Relaxed surfaces of BaCu4O4 (P4/nbm)

Miller indices refer to the conventional cell with roughly a = 6.6 Å, c = 6.3 Å. A slab's termination, or an adsorbate's site, needn't be the most stable one. Unless it was free, the lattice is the bulk crystal's, which may come from another functional.

A (101) slab (6 Ba, 24 Cu and 24 O atoms, net moment 9.7 μB), relaxed in r2SCAN with the first 21 atoms held:
54
Lattice="6.3956 0 0 0 9.1261 0 0 0 29.6229" pbc="T T F"
O 2.854 1.495 12.462
O 6.052 6.196 12.598
Ba 1.599 8.168 12.775
O 6.052 1.013 12.953
O 2.854 5.714 13.088
Cu 1.599 4.575 13.728
Cu 0 2.484 13.916
Cu 3.198 2.484 13.916
Cu 4.797 0.394 14.104
O 3.541 8.38 14.744
O 0.344 3.955 14.879
Ba 4.797 5.927 15.057
O 0.344 7.898 15.234
O 3.541 3.473 15.37
Cu 4.797 2.334 16.01
Cu 0 0.243 16.197
Cu 3.198 0.243 16.197
Cu 1.599 7.279 16.385
O 2.854 6.139 17.025
O 6.052 1.714 17.161
Ba 1.599 3.686 17.338
O 4.056 5.247 8.328
Ba 2.175 3.518 8.41
O 0.289 5.277 8.611
O 2.952 1.138 8.729
Cu 3.674 6.624 9.383
Cu 0.329 6.839 9.42
Cu 5.3 4.454 9.45
Cu 2.141 8.96 9.561
O 0.517 8.42 10.185
O 3.933 3.615 10.361
O 0.348 3.315 10.508
Ba 4.901 1.175 10.594
O 3.468 7.92 10.643
Cu 4.705 6.842 11.575
Cu 0.075 4.723 11.665
Cu 3.397 4.68 11.721
Cu 1.587 2.639 11.783
O 5.93 5.315 17.457
O 2.905 1.149 17.756
Cu 6.317 6.921 18.174
Cu 1.643 9.104 18.342
Cu 3.393 6.995 18.519
Cu 4.83 4.711 18.745
O 0.203 8.407 19.251
Ba 4.902 1.307 19.492
O 0.436 3.098 20.16
O 3.857 3.968 20.163
O 3.915 7.654 20.151
Cu 2.109 3.654 20.38
Cu 5.908 7.282 20.56
Cu 3.783 5.827 20.689
Cu 6.22 4.602 20.931
O 5.426 6 21.751

A (212) slab (10 Ba, 40 Cu and 40 O atoms, net moment 19.6 μB), relaxed in r2SCAN with the first 34 atoms held:
90
Lattice="9.1261 0 0 -4.482 13.5805 0 0 0 26.543" pbc="T T F"
O -3.412 12.913 11.302
Cu -0.069 0.73 11.483
O -1.171 5.476 11.533
Ba 1.283 4.188 11.66
Cu 2.635 7.646 11.837
O -2.93 9.737 11.915
O -0.689 2.299 12.146
Cu 4.725 6.077 12.197
O 1.013 9.856 12.249
Cu 2.484 12.868 12.197
O 3.254 2.418 12.48
Cu 6.816 4.508 12.558
Ba -0.958 7.967 12.734
O 1.495 6.679 12.861
Cu 0.394 11.425 12.911
O -0.746 12.822 13.092
Cu 4.725 3.065 13.271
Cu 2.484 9.856 13.271
O 5.714 6.889 13.451
Cu 4.575 8.287 13.632
O 3.473 13.032 13.682
Ba -3.199 11.745 13.809
Cu 2.635 1.623 13.985
O 6.196 3.713 14.063
Cu 4.725 0.053 14.346
Cu 2.484 6.844 14.346
O 3.955 9.856 14.294
O 1.013 3.832 14.397
O -1.228 9.975 14.628
Cu 2.334 12.065 14.706
Ba 8.168 1.943 14.883
O 1.495 0.655 15.01
Cu 0.394 5.401 15.06
O -0.746 6.798 15.241
O 1.538 5.587 8.021
O 5.813 8.691 8.144
Cu -2.21 10.195 8.418
O 7.937 1.012 8.465
Cu 1.559 3.902 8.523
Ba 3.888 6.64 8.477
O 5.773 5.083 8.839
Cu 0.45 6.634 8.945
Cu 4.551 9.868 8.851
Cu 0.287 1.703 9.038
O 3.432 11.248 9.033
Cu -1.934 7.934 9.141
O -1.319 11.516 9.271
O 1.833 2.43 9.499
Cu 7.032 0.151 9.695
Ba 1.12 10.298 9.714
O -0.316 7.914 9.908
Cu 6.992 5.539 10.043
O 5.434 2.294 10.202
Cu 4.91 4.017 10.165
Cu 4.512 12.134 10.163
O 3.249 8.459 10.274
Ba 3.519 0.498 10.599
Cu -2.412 10.988 10.676
O 1.409 12.777 10.733
O 3.754 5.297 10.861
Cu 6.916 2.308 11.191
Cu 4.692 9.09 11.18
Cu 2.628 3.867 15.132
Cu 0.24 10.659 15.415
O 5.613 0.924 15.704
Ba 6.043 5.828 15.931
O 3.453 6.959 15.881
Cu 4.597 2.404 16.195
O 4.059 4.16 16.213
Cu -1.87 9.237 16.163
O 1.684 11.367 16.266
Cu 2.461 0.952 16.456
Cu 0.243 7.61 16.487
Cu 2.781 5.584 16.885
Ba 3.639 9.434 16.88
O 6.029 8.354 17.017
O 5.059 11.807 16.979
O 7.786 3.596 17.097
Cu 0.282 4.397 17.4
Cu -2.382 11.502 17.51
O 3.574 1.625 17.74
O 1.176 8.522 17.68
Cu 0.086 9.913 17.812
Cu -3.921 13.411 17.787
Ba 0.923 13.286 17.914
Cu -0.513 2.289 18.054
O 1.952 4.556 18.128
O -0.762 11.417 18.238
Cu 1.993 2.677 18.295
O 0.754 1.282 18.833

A (102) slab (8 Ba, 32 Cu and 32 O atoms, net moment 13.6 μB), relaxed in r2SCAN with the first 26 atoms held:
72
Lattice="6.3956 0 0 0 14.3526 0 0 0 27.4039" pbc="T T F"
Cu 1.599 5.238 11.765
O 2.854 3.954 12.009
O 0.344 11.218 12.182
O 6.052 3.341 12.321
Cu 0 7.279 12.251
Cu 3.198 7.279 12.251
O 3.541 10.605 12.494
Cu 4.797 9.321 12.738
Ba 4.797 13.031 12.977
Cu 4.797 2.388 13.215
O 3.541 1.104 13.46
O 6.052 8.368 13.632
Cu 0 4.429 13.702
Cu 3.198 4.429 13.702
O 0.344 0.491 13.772
O 2.854 7.755 13.944
Cu 1.599 6.471 14.189
Ba 1.599 10.181 14.427
Cu 1.599 13.89 14.666
O 2.854 12.606 14.91
O 0.344 5.518 15.083
Cu 0 1.58 15.152
Cu 3.198 1.58 15.152
O 6.052 11.994 15.222
O 3.541 4.905 15.395
Cu 4.797 3.621 15.639
O 0.312 11.862 8.016
Cu 1.698 13.013 7.986
O 2.932 14.285 8.192
O 2.919 4.9 8.422
Cu 1.665 1.181 8.527
Cu 1.791 3.634 8.653
Ba 1.825 7.209 8.849
Cu 1.299 10.521 8.775
O 0.568 2.466 9.148
O 2.805 9.583 9.139
O 6.315 9.044 9.379
Cu 6.174 12.892 9.42
Cu 3.933 13.99 9.693
Ba 4.843 4.421 10.196
Cu 4.935 8.177 10.248
O 3.703 6.863 10.568
O 5.481 14.001 10.622
O 0.358 6.206 10.823
Cu 0.032 10.09 10.849
Cu 3.186 10.123 10.802
O 2.693 13.571 11.019
Cu 1.595 12.177 11.26
Ba 1.497 1.537 11.714
Ba 4.741 7.257 15.757
Cu 4.656 11.008 15.778
O 3.529 9.67 16.235
O 6.051 2.665 16.563
Cu 6.212 13.144 16.568
Cu 3.189 13.216 16.563
O 2.763 2.039 16.844
Ba 1.605 4.481 17.226
Cu 1.6 0.711 17.376
O 3.185 6.875 17.937
O 0.087 14.241 17.921
Cu 3.737 10.074 17.967
O 5.982 6.029 18.196
O 3.173 13.978 18.229
Ba 4.654 1.744 18.585
Cu 4.288 5.611 18.659
Cu 2.31 8.211 18.714
Cu 3.636 12.387 18.925
Cu 0.069 7.518 19.007
O 3.621 4.052 19.07
O 0.904 9.052 19.512
Cu 5.792 10.01 19.474
O 4.176 10.793 19.58

A (110) slab (8 Ba, 32 Cu and 32 O atoms, net moment 11.5 μB), relaxed in RPBE with the first 36 atoms held:
72
Lattice="9.5718 0 0 0 12.9358 0 0 0 23.5648" pbc="T T F"
O 5.372 1.513 10.879
O 8.986 1.513 10.879
Cu 2.393 1.797 10.879
Cu 7.179 1.797 10.879
Cu 0 3.234 10.879
Cu 4.786 3.234 10.879
Cu 2.393 4.671 10.879
Cu 7.179 4.671 10.879
O 0.586 4.955 10.879
O 4.2 4.955 10.879
O 5.372 7.981 10.879
O 8.986 7.981 10.879
Cu 2.393 8.265 10.879
Cu 7.179 8.265 10.879
Cu 0 9.702 10.879
Cu 4.786 9.702 10.879
Cu 2.393 11.139 10.879
Cu 7.179 11.139 10.879
O 0.586 11.423 10.879
O 4.2 11.423 10.879
O 2.393 1.513 12.686
O 7.179 4.955 12.686
O 2.393 7.981 12.686
O 7.179 11.423 12.686
Ba 0 0 13.272
Ba 4.786 0 13.272
Cu 2.393 3.234 13.272
Cu 7.179 3.234 13.272
Ba 0 6.468 13.272
Ba 4.786 6.468 13.272
Cu 2.393 9.702 13.272
Cu 7.179 9.702 13.272
O 7.179 1.513 13.858
O 2.393 4.955 13.858
O 7.179 7.981 13.858
O 2.393 11.423 13.858
O 7.181 1.402 8.19
O 2.391 5.066 8.204
O 7.177 7.87 8.204
O 2.395 11.534 8.19
Cu 7.181 3.115 8.585
Cu 2.39 3.351 8.59
Cu 7.176 9.584 8.59
Cu 2.395 9.821 8.585
Ba 0.001 0 8.754
Ba 4.787 0 8.754
Ba -0.001 6.467 8.76
Ba 4.785 6.468 8.76
O 2.393 1.598 9.033
O 7.178 4.867 9.033
O 2.392 8.069 9.033
O 7.179 11.338 9.033
Cu 7.396 2.188 15.547
Cu 2.61 10.748 15.547
Cu 2.299 5.213 15.708
Cu 7.085 7.723 15.708
O 5.944 6.064 15.801
O 1.158 6.872 15.801
Cu 6.838 4.611 16.508
Cu 2.052 8.325 16.508
Cu 4.524 5.641 16.875
Cu 9.31 7.294 16.875
O 7.536 3.049 17.162
O 2.751 9.887 17.162
Cu 9.233 2.448 17.412
Cu 4.447 10.488 17.412
O 2.909 5.096 17.506
O 7.695 7.84 17.506
O 1.326 1.888 17.645
Cu 2.171 3.441 17.629
Cu 6.957 9.495 17.629
O 6.112 11.048 17.645

A (110) slab (8 Ba, 32 Cu and 32 O atoms, net moment 11.4 μB), relaxed in RPBE with the first 36 atoms held:
72
Lattice="9.5718 0 0 0 12.9358 0 0 0 23.5648" pbc="T T F"
O 7.181 1.402 6.94
O 2.395 11.534 6.94
O 2.391 5.066 6.954
O 7.177 7.87 6.954
Cu 7.181 3.115 7.335
Cu 2.39 3.351 7.34
Cu 7.176 9.584 7.34
Cu 2.395 9.821 7.335
Ba 0.001 0 7.504
Ba 4.787 0 7.504
Ba -0.001 6.467 7.51
Ba 4.785 6.468 7.51
O 2.393 1.598 7.783
O 7.178 4.867 7.783
O 2.392 8.069 7.783
O 7.179 11.338 7.783
O 5.372 1.513 9.629
O 8.986 1.513 9.629
Cu 2.393 1.797 9.629
Cu 7.179 1.797 9.629
Cu 0 3.234 9.629
Cu 4.786 3.234 9.629
Cu 2.393 4.671 9.629
Cu 7.179 4.671 9.629
O 0.586 4.955 9.629
O 4.2 4.955 9.629
O 5.372 7.981 9.629
O 8.986 7.981 9.629
Cu 2.393 8.265 9.629
Cu 7.179 8.265 9.629
Cu 0 9.702 9.629
Cu 4.786 9.702 9.629
Cu 2.393 11.139 9.629
Cu 7.179 11.139 9.629
O 0.586 11.423 9.629
O 4.2 11.423 9.629
O 7.202 4.852 11.449
O 2.416 8.084 11.449
O 2.372 1.625 11.47
O 7.158 11.311 11.47
Ba 0.009 0.004 11.809
Ba 4.795 12.932 11.809
Ba 4.784 6.412 11.876
Ba 9.57 6.524 11.876
Cu 7.222 3.093 11.951
Cu 2.436 9.843 11.951
Cu 2.25 3.348 12.063
Cu 7.036 9.588 12.063
O 7.262 1.372 12.637
O 2.476 11.563 12.637
O 2.173 5.044 12.703
O 6.959 7.892 12.703
Cu 7.168 2.059 14.32
Cu 2.382 10.877 14.32
Cu 2.101 5.387 14.526
O 5.736 5.911 14.508
O 0.95 7.025 14.508
Cu 6.887 7.549 14.526
Cu 6.451 4.386 15.268
Cu 1.665 8.55 15.268
Cu 4.318 5.701 15.632
Cu 9.104 7.235 15.632
O 6.869 2.75 15.995
O 2.083 10.185 15.995
O 2.669 5.422 16.336
O 7.455 7.514 16.336
Cu 8.602 2.651 16.533
Cu 3.816 10.285 16.533
Cu 1.717 3.965 16.798
Cu 6.502 8.971 16.798
O 0.663 2.62 17.18
O 5.449 10.316 17.18

A (110) slab (8 Ba, 32 Cu and 32 O atoms, net moment 8.4 μB), relaxed in RPBE with the first 36 atoms held:
72
Lattice="9.5718 0 0 0 12.9358 0 0 0 23.5648" pbc="T T F"
O 1.326 1.888 4.67
Cu 2.171 3.441 4.686
Cu 6.957 9.495 4.686
O 6.112 11.048 4.67
O 2.909 5.096 4.809
O 7.695 7.84 4.809
Cu 9.233 2.448 4.903
Cu 4.447 10.488 4.903
O 7.536 3.049 5.153
O 2.751 9.887 5.153
Cu 4.524 5.641 5.44
Cu 9.31 7.294 5.44
Cu 6.838 4.611 5.806
Cu 2.052 8.325 5.806
O 5.944 6.064 6.514
O 1.158 6.872 6.514
Cu 2.299 5.213 6.607
Cu 7.085 7.723 6.607
Cu 7.396 2.188 6.768
Cu 2.61 10.748 6.768
O 7.179 1.513 8.457
O 2.393 4.955 8.457
O 7.179 7.981 8.457
O 2.393 11.423 8.457
Ba 0 0 9.043
Ba 4.786 0 9.043
Cu 2.393 3.234 9.043
Cu 7.179 3.234 9.043
Ba 0 6.468 9.043
Ba 4.786 6.468 9.043
Cu 2.393 9.702 9.043
Cu 7.179 9.702 9.043
O 2.393 1.513 9.629
O 7.179 4.955 9.629
O 2.393 7.981 9.629
O 7.179 11.423 9.629
O 5.335 1.468 11.248
O 0.549 11.468 11.248
O 9.039 1.469 11.253
Cu 0.013 3.224 11.272
Cu 4.783 3.221 11.261
O 0.551 4.978 11.305
O 4.244 4.974 11.297
O 5.337 7.957 11.305
O 9.03 7.961 11.297
Cu 4.799 9.712 11.272
Cu 9.569 9.715 11.261
O 4.253 11.467 11.253
Cu 7.188 4.78 11.45
Cu 2.402 8.156 11.45
Cu 7.187 1.587 11.534
Cu 2.395 1.696 11.455
Cu 7.181 11.239 11.455
Cu 2.401 11.349 11.534
Cu 2.398 4.879 11.571
Cu 7.184 8.057 11.571
O 2.399 1.457 13.313
O 7.188 5.008 13.308
O 2.402 7.927 13.308
O 7.185 11.479 13.313
Ba 4.793 0.002 13.417
Ba 0.007 6.471 13.439
Ba 4.793 6.465 13.439
Ba 0.007 12.934 13.417
O 7.188 1.454 13.577
Cu 2.398 3.23 13.604
Cu 7.191 3.233 13.582
O 2.399 5.01 13.606
O 7.185 7.926 13.606
Cu 2.405 9.703 13.582
Cu 7.184 9.706 13.604
O 2.402 11.482 13.577

A (110) slab with O added as an adsorbate (8 Ba, 32 Cu and 33 O atoms, net moment 11.4 μB), relaxed in RPBE with the first 36 atoms held:
73
Lattice="9.5718 0 0 0 12.9358 0 0 0 23.5648" pbc="T T F"
O 7.181 1.402 6.94
O 2.395 11.534 6.94
O 2.391 5.066 6.954
O 7.177 7.87 6.954
Cu 7.181 3.115 7.335
Cu 2.39 3.351 7.34
Cu 7.176 9.584 7.34
Cu 2.395 9.821 7.335
Ba 0.001 0 7.504
Ba 4.787 0 7.504
Ba -0.001 6.467 7.51
Ba 4.785 6.468 7.51
O 2.393 1.598 7.783
O 7.178 4.867 7.783
O 2.392 8.069 7.783
O 7.179 11.338 7.783
O 5.372 1.513 9.629
O 8.986 1.513 9.629
Cu 2.393 1.797 9.629
Cu 7.179 1.797 9.629
Cu 0 3.234 9.629
Cu 4.786 3.234 9.629
Cu 2.393 4.671 9.629
Cu 7.179 4.671 9.629
O 0.586 4.955 9.629
O 4.2 4.955 9.629
O 5.372 7.981 9.629
O 8.986 7.981 9.629
Cu 2.393 8.265 9.629
Cu 7.179 8.265 9.629
Cu 0 9.702 9.629
Cu 4.786 9.702 9.629
Cu 2.393 11.139 9.629
Cu 7.179 11.139 9.629
O 0.586 11.423 9.629
O 4.2 11.423 9.629
O 7.222 4.858 11.444
O 2.389 1.522 11.462
O 2.384 8.088 11.458
O 7.172 11.321 11.469
Ba 0.018 12.932 11.803
Ba 4.8 12.932 11.821
Ba 4.748 6.454 11.863
Ba 9.56 6.574 11.938
Cu 7.264 3.1 11.956
Cu 2.265 3.275 11.961
Cu 2.462 9.841 11.973
Cu 7.061 9.595 12.057
O 2.126 4.998 12.518
O 7.314 1.4 12.699
O 6.903 7.896 12.664
O 2.563 11.543 12.673
Cu 7.38 2.204 14.328
Cu 2.298 4.708 14.317
Cu 2.2 10.944 14.349
O 5.722 6.045 14.413
Cu 7.092 7.472 14.493
O 8.989 7.96 14.51
Cu 6.641 4.56 15.106
O 1.254 6.135 15.285
Cu 0.448 9.234 15.29
Cu 4.39 5.369 15.499
O 7.37 3.063 15.933
Cu 9.188 6.74 16.004
O 1.675 10.385 16.015
O 3.03 4.283 16.051
O 7.339 7.21 16.368
Cu 3.288 9.95 16.715
Cu 8.495 4.19 16.822
Cu 1.55 5 16.868
Cu 6.136 8.386 16.973
O 4.814 9.447 17.405
O 9.476 5.559 17.518

A (110) slab (8 Ba, 32 Cu and 32 O atoms, net moment 11.4 μB), relaxed in RPBE with the first 36 atoms held:
72
Lattice="9.5718 0 0 0 12.9358 0 0 0 23.5648" pbc="T T F"
O 7.181 1.402 6.94
O 2.395 11.534 6.94
O 2.391 5.066 6.954
O 7.177 7.87 6.954
Cu 7.181 3.115 7.335
Cu 2.39 3.351 7.34
Cu 7.176 9.584 7.34
Cu 2.395 9.821 7.335
Ba 0.001 0 7.504
Ba 4.787 0 7.504
Ba -0.001 6.467 7.51
Ba 4.785 6.468 7.51
O 2.393 1.598 7.783
O 7.178 4.867 7.783
O 2.392 8.069 7.783
O 7.179 11.338 7.783
O 5.372 1.513 9.629
O 8.986 1.513 9.629
Cu 2.393 1.797 9.629
Cu 7.179 1.797 9.629
Cu 0 3.234 9.629
Cu 4.786 3.234 9.629
Cu 2.393 4.671 9.629
Cu 7.179 4.671 9.629
O 0.586 4.955 9.629
O 4.2 4.955 9.629
O 5.372 7.981 9.629
O 8.986 7.981 9.629
Cu 2.393 8.265 9.629
Cu 7.179 8.265 9.629
Cu 0 9.702 9.629
Cu 4.786 9.702 9.629
Cu 2.393 11.139 9.629
Cu 7.179 11.139 9.629
O 0.586 11.423 9.629
O 4.2 11.423 9.629
O 7.197 4.858 11.449
O 2.418 8.083 11.448
O 2.377 1.609 11.469
O 7.159 11.306 11.471
Ba 0.009 0.002 11.809
Ba 4.788 0.003 11.802
Cu 7.21 3.096 11.945
Ba 4.791 6.416 11.881
Ba 0.003 6.521 11.874
Cu 2.432 9.843 11.953
Cu 2.259 3.336 12.054
Cu 7.041 9.588 12.077
O 7.242 1.373 12.628
O 2.181 5.033 12.689
O 6.983 7.894 12.726
O 2.451 11.56 12.653
Cu 7.165 2.065 14.31
Cu 2.423 10.837 14.318
Cu 2.106 5.34 14.517
O 5.719 5.931 14.534
O 0.979 6.999 14.496
Cu 6.917 7.528 14.545
Cu 6.45 4.399 15.273
Cu 1.745 8.486 15.273
Cu 9.146 7.199 15.632
Cu 4.303 5.684 15.653
O 6.888 2.763 15.985
O 2.354 10.07 15.969
O 2.653 5.353 16.334
O 7.503 7.462 16.345
Cu 8.626 2.595 16.491
Cu 1.728 3.865 16.756
Cu 3.836 9.967 16.994
O 0.696 2.495 17.112
Cu 6.467 8.682 17.152
O 5.357 9.833 17.862
